Relaxed surfaces of ScMoB4 (P6/mmm)

Miller indices refer to the conventional cell with roughly a = 3.1 Å, c = 6.7 Å. A slab's termination, or an adsorbate's site, needn't be the most stable one. Unless it was free, the lattice is the bulk crystal's, which may come from another functional.

A (10-12) slab (20 B, 5 Mo and 5 Sc atoms), relaxed in r2SCAN:
30
Lattice="3.0675 0 0 0 8.6079 0 0 0 24.0305" pbc="T T F"
B 1.534 3.313 7.522
B 0 7.921 7.644
Sc 0 5.361 7.751
Mo 1.534 1.024 8.037
B 0 2.819 7.957
B 1.534 7.28 7.983
B 1.534 6.187 9.531
B 0 1.757 9.568
Sc 1.534 3.712 9.936
Mo 0 7.997 9.958
B 0 5.635 10.249
B 1.534 1.211 10.259
B 1.534 0.096 11.645
B 0 4.55 11.675
Sc 0 2.049 12.015
Mo 1.534 6.353 12.015
B 1.534 4.002 12.386
B 0 8.156 12.355
B 1.534 2.887 13.772
B 0 7.071 13.781
Sc 1.534 0.386 14.095
Mo 0 4.709 14.073
B 0 2.342 14.462
B 1.534 6.519 14.5
Mo 1.534 3.074 15.994
B 1.534 5.427 16.048
B 0 1.28 16.074
Sc 0 7.345 16.279
B 0 4.785 16.387
B 1.534 0.785 16.509

A (0001) slab (16 B, 4 Mo and 4 Sc atoms), relaxed in r2SCAN:
24
Lattice="3.0675 0 0 0 5.313 0 0 0 28.4451" pbc="T T F"
Sc 0 0 7.613
B 1.534 0.94 9.148
B 1.534 4.373 9.148
B 0 1.78 9.216
B 0 3.533 9.216
Mo 0 0 10.844
Mo 1.534 2.657 10.865
B 1.534 0.882 12.457
B 0 1.77 12.475
B 0 3.543 12.475
B 1.534 4.431 12.457
Sc 0 0 14.23
Sc 1.534 2.657 14.216
B 1.534 0.886 15.97
B 0 1.774 15.988
B 0 3.539 15.988
B 1.534 4.427 15.97
Mo 0 0 17.58
Mo 1.534 2.657 17.601
B 1.534 0.877 19.229
B 1.534 4.436 19.229
B 0 1.716 19.297
B 0 3.597 19.297
Sc 1.534 2.657 20.832

A (10-13) slab (48 B, 12 Mo and 12 Sc atoms), relaxed in r2SCAN:
72
Lattice="3.0675 0 0 0 20.917 0 0 0 25.2215" pbc="T T F"
Sc 0 0.27 7.463
B 0 2.654 7.789
B 1.534 13.034 7.886
B 1.534 1.969 7.996
B 0 12.326 8.197
Mo 1.534 4.234 8.51
B 1.534 6.559 8.455
Mo 0 14.6 8.535
B 0 16.948 8.473
B 0 5.975 8.793
B 1.534 16.385 8.825
Sc 0 8.476 9.07
Sc 1.534 18.884 9.105
B 1.534 0.516 9.311
B 0 10.978 9.314
B 1.534 10.29 9.847
B 0 20.719 9.859
Mo 0 2.22 10.061
Mo 1.534 12.648 10.132
B 0 4.611 10.16
B 1.534 15.052 10.18
B 1.534 3.93 10.716
B 0 14.378 10.751
Sc 1.534 6.437 10.894
Sc 0 16.883 10.925
B 1.534 8.924 10.988
B 0 19.366 11.015
B 0 8.246 11.596
B 1.534 18.693 11.619
Mo 1.534 0.152 11.75
B 1.534 2.546 11.843
Mo 0 10.605 11.772
B 0 13.016 11.9
B 0 1.87 12.428
B 1.534 12.327 12.461
Sc 0 4.385 12.593
Sc 1.534 14.845 12.629
B 0 6.903 12.76
B 1.534 17.36 12.794
B 1.534 6.213 13.321
Mo 1.534 8.625 13.449
B 0 16.683 13.378
Mo 0 19.078 13.472
B 0 0.537 13.603
B 1.534 10.984 13.625
B 0 10.305 14.233
B 1.534 20.781 14.207
Sc 1.534 2.347 14.297
Sc 0 12.792 14.328
B 1.534 4.852 14.47
B 0 15.3 14.506
B 0 4.178 15.041
Mo 0 6.582 15.09
B 1.534 14.619 15.061
Mo 1.534 17.01 15.161
B 0 8.94 15.374
B 1.534 19.428 15.362
B 1.534 8.251 15.907
B 0 18.714 15.91
Sc 0 0.346 16.117
Sc 1.534 10.754 16.151
B 0 2.845 16.397
B 1.534 13.255 16.428
B 1.534 2.281 16.748
Mo 1.534 4.63 16.687
Mo 0 14.996 16.711
B 0 12.671 16.767
B 1.534 6.904 17.024
B 0 17.261 17.226
B 0 6.196 17.336
B 1.534 16.576 17.432
Sc 1.534 18.96 17.758

A (11-20) slab (28 B, 7 Mo and 7 Sc atoms), relaxed in r2SCAN:
42
Lattice="5.313 0 0 0 6.7725 0 0 0 24.1024" pbc="T T F"
Sc 0 0 7.29
B 1.801 1.927 7.458
B 3.512 1.927 7.458
B 1.801 4.846 7.458
B 3.512 4.846 7.458
Mo 0 3.386 7.638
Sc 2.657 0 8.882
B 0.888 1.733 8.948
B 4.425 1.733 8.948
B 0.888 5.039 8.948
B 4.425 5.039 8.948
Mo 2.657 3.386 9.029
Sc 0 0 10.5
B 1.764 1.736 10.512
B 3.549 1.736 10.512
Mo 0 3.386 10.525
B 1.764 5.036 10.512
B 3.549 5.036 10.512
Sc 2.657 0 12.051
B 0.887 1.748 12.051
B 4.426 1.748 12.051
Mo 2.657 3.386 12.051
B 0.887 5.025 12.051
B 4.426 5.025 12.051
Sc 0 0 13.603
B 1.764 1.736 13.591
B 3.549 1.736 13.591
Mo 0 3.386 13.578
B 1.764 5.036 13.591
B 3.549 5.036 13.591
Mo 2.657 3.386 15.073
Sc 2.657 0 15.221
B 0.888 1.733 15.155
B 4.425 1.733 15.155
B 0.888 5.039 15.155
B 4.425 5.039 15.155
Mo 0 3.386 16.464
B 1.801 1.927 16.645
B 3.512 1.927 16.645
B 1.801 4.846 16.645
B 3.512 4.846 16.645
Sc 0 0 16.812

A (0001) slab (8 B, 2 Mo and 2 Sc atoms), relaxed in r2SCAN with the first 6 atoms held:
12
Lattice="3.0675 0 0 -1.5337 2.6565 0 0 0 26.6925" pbc="T T F"
Mo 0 0 10.836
B 1.534 0.886 12.47
B 0 1.771 12.47
Sc 0 0 14.223
B 1.534 0.886 15.975
B 0 1.771 15.975
Sc 0 0 7.545
B 1.534 0.886 9.2
B 0 1.771 9.2
Mo 0 0 17.591
B 1.534 0.886 19.222
B 0 1.771 19.222

A (10-13) slab (24 B, 6 Mo and 6 Sc atoms), relaxed in r2SCAN with the first 14 atoms held:
36
Lattice="3.0675 0 0 1.5337 10.4585 0 0 0 25.0328" pbc="T T F"
B 1.534 3.925 10.702
Sc 1.534 6.41 10.891
B 1.534 8.894 11.079
B 3.067 8.22 11.653
Mo 1.534 0.169 11.751
B 1.534 2.576 11.849
B 3.067 1.901 12.422
Sc 3.067 4.386 12.611
B 3.067 6.87 12.799
B 1.534 6.195 13.373
Mo 1.534 8.603 13.471
B 3.067 0.552 13.569
B 3.067 10.335 14.142
Sc 1.534 2.361 14.331
Sc 3.067 0.237 7.483
B 3.067 2.626 7.786
B 1.534 1.942 8.004
Mo 1.534 4.2 8.501
B 1.534 6.526 8.455
B 3.067 5.943 8.809
Sc 3.067 8.428 9.14
B 1.534 0.499 9.322
B 1.534 10.253 9.884
Mo 3.067 2.207 10.071
B 3.067 4.609 10.154
B 1.534 4.843 14.506
B 3.067 4.185 15.076
Mo 3.067 6.583 15.118
B 3.067 8.967 15.353
B 1.534 8.268 15.91
Sc 3.067 0.314 16.107
B 3.067 2.818 16.44
Mo 1.534 4.621 16.722
B 1.534 2.251 16.763
B 1.534 6.918 17.036
B 3.067 6.203 17.359

A (10-11) slab (40 B, 10 Mo and 10 Sc atoms), relaxed in r2SCAN:
60
Lattice="3.0675 0 0 0 14.5498 0 0 0 27.2653" pbc="T T F"
Sc 0 14.462 7.444
B 0 4.872 7.705
B 1.534 12.572 7.785
B 1.534 4.782 8.209
B 0 12.212 8.388
Mo 0 3.041 8.847
B 1.534 1.267 8.887
Mo 1.534 10.526 8.921
B 0 8.801 9.015
B 1.534 8.307 9.554
B 0 0.919 9.7
Sc 0 6.349 9.691
B 1.534 4.317 10.01
Sc 1.534 13.585 9.995
B 0 11.652 10.201
B 0 4.012 10.855
B 1.534 11.321 11.021
Mo 1.534 2.134 11.181
Mo 0 9.508 11.223
B 1.534 7.651 11.283
B 0 0.323 11.413
B 0 7.306 12.109
B 1.534 0.008 12.246
Sc 1.534 5.355 12.294
B 0 3.378 12.525
Sc 0 12.614 12.474
B 1.534 10.646 12.667
B 1.534 3.05 13.352
B 0 10.324 13.5
Mo 0 1.212 13.633
Mo 1.534 8.487 13.633
B 0 6.65 13.765
B 1.534 13.924 13.914
B 1.534 6.328 14.598
B 0 13.596 14.74
Sc 0 4.361 14.791
B 1.534 2.416 15.019
Sc 1.534 11.619 14.971
B 0 9.669 15.156
B 0 2.101 15.852
Mo 0 7.467 16.042
B 1.534 9.324 15.982
Mo 1.534 0.29 16.084
B 1.534 5.654 16.244
B 0 12.962 16.41
B 0 5.323 17.064
Sc 1.534 3.39 17.27
B 1.534 12.658 17.256
B 0 1.506 17.566
Sc 0 10.625 17.575
B 1.534 8.667 17.712
Mo 1.534 6.449 18.344
B 0 8.173 18.25
B 1.534 1.158 18.378
Mo 0 13.934 18.419
B 0 4.763 18.877
B 1.534 12.192 19.057
B 1.534 4.402 19.481
B 0 12.103 19.56
Sc 0 2.512 19.822

A (10-11) slab (20 B, 5 Mo and 5 Sc atoms), relaxed in r2SCAN with the first 10 atoms held:
30
Lattice="3.0675 0 0 1.5337 7.2749 0 0 0 27.0809" pbc="T T F"
B 3.067 0.338 11.387
B 1.534 0.015 12.212
Sc 1.534 5.335 12.396
B 3.067 3.38 12.58
B 1.534 3.057 13.405
Mo 3.067 1.212 13.633
B 3.067 6.643 13.86
B 1.534 6.32 14.685
Sc 3.067 4.365 14.869
B 1.534 2.41 15.054
Sc 1.534 7.209 7.428
B 3.067 5.28 7.731
B 1.534 4.904 8.323
Mo 3.067 3.196 8.829
B 1.534 1.351 8.858
B 3.067 0.981 9.669
Sc 3.067 6.345 9.942
B 1.534 4.332 10.107
B 3.067 4.03 10.93
Mo 1.534 2.187 11.135
B 3.067 2.097 15.913
Mo 1.534 0.262 16.007
B 1.534 5.679 16.341
B 3.067 5.353 17.178
Sc 1.534 3.386 17.46
B 3.067 1.478 17.647
B 1.534 1.017 18.217
Mo 1.534 6.618 18.343
B 3.067 4.862 18.991
B 1.534 4.755 19.471
